Relaxed surfaces of Sc3TaN4 (P63/mmc)

Miller indices refer to the conventional cell with roughly a = 3.1 Å, c = 21.1 Å. A slab's termination, or an adsorbate's site, needn't be the most stable one. Unless it was free, the lattice is the bulk crystal's, which may come from another functional.

A (10-12) slab (32 N, 24 Sc and 8 Ta atoms), relaxed in r2SCAN:
64
Lattice="3.1148 0 0 0 21.612 0 0 0 27.5232" pbc="T T F"
Sc 1.557 17.34 7.568
Ta 0 14.627 7.985
N 1.557 13.202 8.221
N 0 18.375 8.568
Sc 0 11.722 8.81
N 1.557 15.725 8.991
N 1.557 10.296 9.29
Sc 0 8.8 9.838
Sc 1.557 19.47 9.802
Sc 0 16.78 10.156
N 1.557 7.353 10.361
Ta 1.557 14.033 10.395
Sc 0 5.871 10.93
N 0 12.544 10.857
N 0 20.482 10.916
N 1.557 1.922 11.078
N 1.557 17.846 11.264
Sc 1.557 11.058 11.387
N 1.557 4.463 11.499
N 0 15.078 11.59
Sc 1.557 0.042 11.948
Ta 0 2.817 11.938
N 0 9.586 11.876
Sc 1.557 8.112 12.441
Sc 0 18.908 12.438
Sc 1.557 16.141 12.813
Ta 0 13.372 12.94
N 0 6.638 12.982
N 0 1.147 13.355
Sc 1.557 5.154 13.52
N 1.557 11.888 13.466
N 1.557 19.975 13.605
N 0 17.188 13.918
Sc 0 10.398 14.003
N 0 3.664 14.057
N 1.557 14.404 14.168
N 1.557 8.913 14.541
Ta 1.557 2.179 14.583
Sc 0 21.022 14.71
Sc 0 7.439 15.082
Sc 1.557 18.256 15.085
N 1.557 5.965 15.647
Ta 1.557 12.735 15.585
Sc 0 15.51 15.575
N 1.557 0.474 15.933
N 0 11.089 16.024
Sc 0 4.493 16.136
N 0 19.318 16.259
N 0 13.629 16.445
Sc 1.557 9.681 16.593
N 1.557 16.682 16.607
N 1.557 3.007 16.666
Ta 0 1.518 17.128
N 0 8.199 17.162
Sc 1.557 20.383 17.367
Sc 1.557 6.751 17.685
Sc 0 17.693 17.721
N 0 5.255 18.233
N 0 21.438 18.532
Sc 1.557 3.829 18.713
N 1.557 18.789 18.955
N 0 2.349 19.302
Ta 1.557 0.925 19.538
Sc 0 19.823 19.955

A (10-11) slab (32 N, 24 Sc and 8 Ta atoms), relaxed in r2SCAN with the first 36 atoms held:
64
Lattice="3.1148 0 0 1.5574 21.1009 0 0 0 29.2796" pbc="T T F"
Sc 3.115 1.671 11.685
N 3.115 16.179 11.742
Sc 1.557 12.164 12.131
Sc 3.115 20.066 12.243
Sc 3.115 6.868 12.355
N 1.557 2.853 12.744
Sc 1.557 17.361 12.801
N 3.115 10.759 12.856
N 1.557 5.456 13.079
N 3.115 0.151 13.302
Ta 3.115 14.647 13.358
Sc 1.557 9.343 13.581
Ta 3.115 4.04 13.803
N 3.115 18.536 13.859
N 1.557 13.231 14.082
N 3.115 7.928 14.305
Sc 1.557 1.326 14.36
N 1.557 15.834 14.417
Sc 3.115 11.819 14.806
Sc 1.557 19.722 14.918
Sc 1.557 6.523 15.03
N 3.115 2.508 15.419
N 1.557 10.414 15.532
Sc 3.115 17.016 15.476
N 3.115 5.111 15.755
Ta 1.557 14.303 16.033
N 3.115 20.907 15.978
Sc 3.115 8.999 16.256
Ta 1.557 3.695 16.479
N 1.557 18.191 16.534
N 3.115 12.886 16.757
Sc 3.115 0.981 17.036
N 1.557 7.583 16.98
N 3.115 15.489 17.093
Sc 1.557 11.474 17.482
Sc 3.115 19.377 17.594
Sc 1.557 18.009 7.556
Ta 3.115 15.31 8.28
N 3.115 19.175 8.446
N 1.557 13.899 8.697
N 1.557 16.524 9.136
Sc 3.115 12.495 9.482
Sc 1.557 20.414 9.576
Sc 3.115 17.734 10.138
N 1.557 11.108 10.166
N 1.557 0.498 10.587
Ta 1.557 14.99 10.727
Sc 3.115 9.705 10.918
N 1.557 18.931 11.151
N 3.115 13.559 11.392
N 1.557 8.276 11.622
Sc 3.115 6.204 17.69
N 1.557 2.163 18.09
N 3.115 10.036 18.219
N 1.557 4.794 18.419
N 1.557 20.607 18.676
Sc 1.557 8.664 18.914
Ta 3.115 3.374 19.086
Sc 1.557 0.619 19.655
N 3.115 7.232 19.657
Sc 1.557 5.883 20.319
N 3.115 1.836 20.741
N 3.115 4.453 21.074
Ta 1.557 3.066 21.513

A (1 1 -2 16) slab (88 N, 66 Sc and 22 Ta atoms), relaxed in r2SCAN:
176
Lattice="5.395 0 0 0 32.5408 0 0 0 24.9226" pbc="T T F"
N 4.335 2.428 7.425
N 1.06 18.699 7.425
Sc 3.49 0.437 7.458
Sc 5.191 4.532 7.469
N 0.703 6.563 7.486
N 2.809 14.307 7.493
Sc 1.905 16.707 7.458
Sc 0.204 20.802 7.469
N 4.692 22.833 7.486
N 2.586 30.577 7.493
Sc 1.549 8.572 7.573
N 2.444 10.577 7.552
Sc 3.846 24.842 7.573
N 2.951 26.847 7.552
Ta 3.459 12.425 7.772
Ta 1.936 28.695 7.772
N 1.849 1.078 8.404
N 3.546 17.349 8.404
Sc 2.711 3.175 8.46
N 3.584 5.23 8.46
N 5.294 9.273 8.549
N 5.266 13.164 8.53
Sc 4.403 15.257 8.502
Sc 2.684 19.445 8.46
N 1.811 21.5 8.46
N 0.101 25.543 8.549
N 0.129 29.435 8.53
Sc 0.992 31.527 8.502
Sc 4.468 7.271 8.559
Sc 0.927 23.541 8.559
Ta 0.748 11.238 8.675
Ta 4.647 27.508 8.675
Sc 0.011 1.954 9.243
N 0.893 16.19 9.246
Sc 5.384 18.224 9.243
N 4.502 32.46 9.246
N 0.839 4.041 9.271
Sc 1.754 6.045 9.292
N 4.556 20.311 9.271
Sc 3.641 22.315 9.292
N 2.593 8.09 9.421
Sc 1.692 14.133 9.407
N 2.802 24.36 9.421
Sc 3.703 30.404 9.407
Ta 3.51 10.076 9.529
Ta 1.885 26.347 9.529
N 2.628 12.142 9.597
N 2.767 28.412 9.597
Sc 2.681 0.766 10.41
N 3.54 2.833 10.379
Sc 4.435 4.861 10.438
N 3.589 14.998 10.433
Sc 2.714 17.036 10.41
N 1.855 19.103 10.379
Sc 0.96 21.132 10.438
N 1.806 31.269 10.433
N 5.33 6.881 10.471
Ta 0.829 8.882 10.549
N 0.065 23.152 10.471
Ta 4.566 25.152 10.549
N 5.318 10.912 10.592
Sc 4.447 12.975 10.592
N 0.077 27.182 10.592
Sc 0.948 29.245 10.592
N 0.864 1.626 11.354
Sc 1.747 3.647 11.384
N 2.625 5.69 11.419
Sc 0.001 15.846 11.421
N 4.531 17.896 11.354
Sc 3.648 19.917 11.384
N 2.77 21.96 11.419
Sc 5.394 32.116 11.421
Ta 3.51 7.702 11.495
N 2.642 9.724 11.541
Sc 1.749 11.773 11.547
N 0.877 13.807 11.497
Ta 1.885 23.972 11.495
N 2.753 25.995 11.541
Sc 3.646 28.044 11.547
N 4.518 30.077 11.497
N 3.574 0.418 12.372
Sc 4.456 2.451 12.351
N 5.335 4.492 12.392
N 1.821 16.689 12.372
Sc 0.939 18.722 12.351
N 0.06 20.763 12.392
Ta 0.843 6.517 12.461
N 5.335 8.541 12.531
Sc 2.698 14.652 12.461
Ta 4.552 22.787 12.461
N 0.06 24.811 12.531
Sc 2.698 30.922 12.461
Sc 4.456 10.582 12.571
N 3.574 12.615 12.551
Sc 0.939 26.852 12.571
N 1.821 28.885 12.551
Sc 1.749 1.26 13.376
N 2.642 3.309 13.382
Ta 3.51 5.331 13.428
N 4.518 15.497 13.425
Sc 3.646 17.53 13.376
N 2.753 19.579 13.382
Ta 1.885 21.602 13.428
N 0.877 31.767 13.425
N 2.625 7.343 13.504
Sc 1.747 9.386 13.539
Sc 5.394 13.458 13.502
N 2.77 23.614 13.504
Sc 3.648 25.656 13.539
Sc 0.001 29.728 13.502
N 0.864 11.407 13.569
N 4.531 27.678 13.569
Sc 4.447 0.058 14.331
N 5.318 2.122 14.33
Sc 0.948 16.329 14.331
N 0.077 18.392 14.33
Ta 0.829 4.151 14.373
Ta 4.566 20.422 14.373
N 5.33 6.152 14.452
Sc 4.435 8.172 14.484
N 3.54 10.2 14.543
Sc 2.681 12.267 14.512
N 1.806 14.305 14.49
N 0.065 22.422 14.452
Sc 0.96 24.442 14.484
N 1.855 26.47 14.543
Sc 2.714 28.538 14.512
N 3.589 30.575 14.49
N 2.628 0.891 15.326
N 2.767 17.162 15.326
Ta 3.51 2.957 15.394
Ta 1.885 19.227 15.394
N 2.593 4.944 15.502
Sc 3.703 15.17 15.516
N 2.802 21.214 15.502
Sc 1.692 31.44 15.516
Sc 1.754 6.988 15.631
Sc 3.641 23.259 15.631
N 0.839 8.992 15.651
Sc 0.011 11.079 15.68
N 4.502 13.114 15.676
N 4.556 25.263 15.651
Sc 5.384 27.35 15.68
N 0.893 29.384 15.676
Ta 0.748 1.795 16.248
Ta 4.647 18.066 16.248
N 5.294 3.76 16.374
Sc 4.468 5.763 16.363
Sc 0.992 14.046 16.421
N 0.129 16.139 16.392
N 0.101 20.031 16.374
Sc 0.927 22.033 16.363
Sc 4.403 30.317 16.421
N 5.266 32.41 16.392
N 3.584 7.803 16.463
Sc 2.711 9.858 16.463
N 1.849 11.955 16.518
N 1.811 24.074 16.463
Sc 2.684 26.128 16.463
N 3.546 28.225 16.518
Ta 3.459 0.608 17.151
Ta 1.936 16.879 17.151
Sc 1.549 4.461 17.349
Sc 3.846 20.732 17.349
N 2.444 2.456 17.37
N 0.703 6.47 17.437
N 2.586 14.997 17.43
N 2.951 18.726 17.37
N 4.692 22.741 17.437
N 2.809 31.267 17.43
Sc 5.191 8.501 17.454
N 4.335 10.605 17.497
Sc 3.49 12.596 17.464
Sc 0.204 24.772 17.454
N 1.06 26.875 17.497
Sc 1.905 28.867 17.464
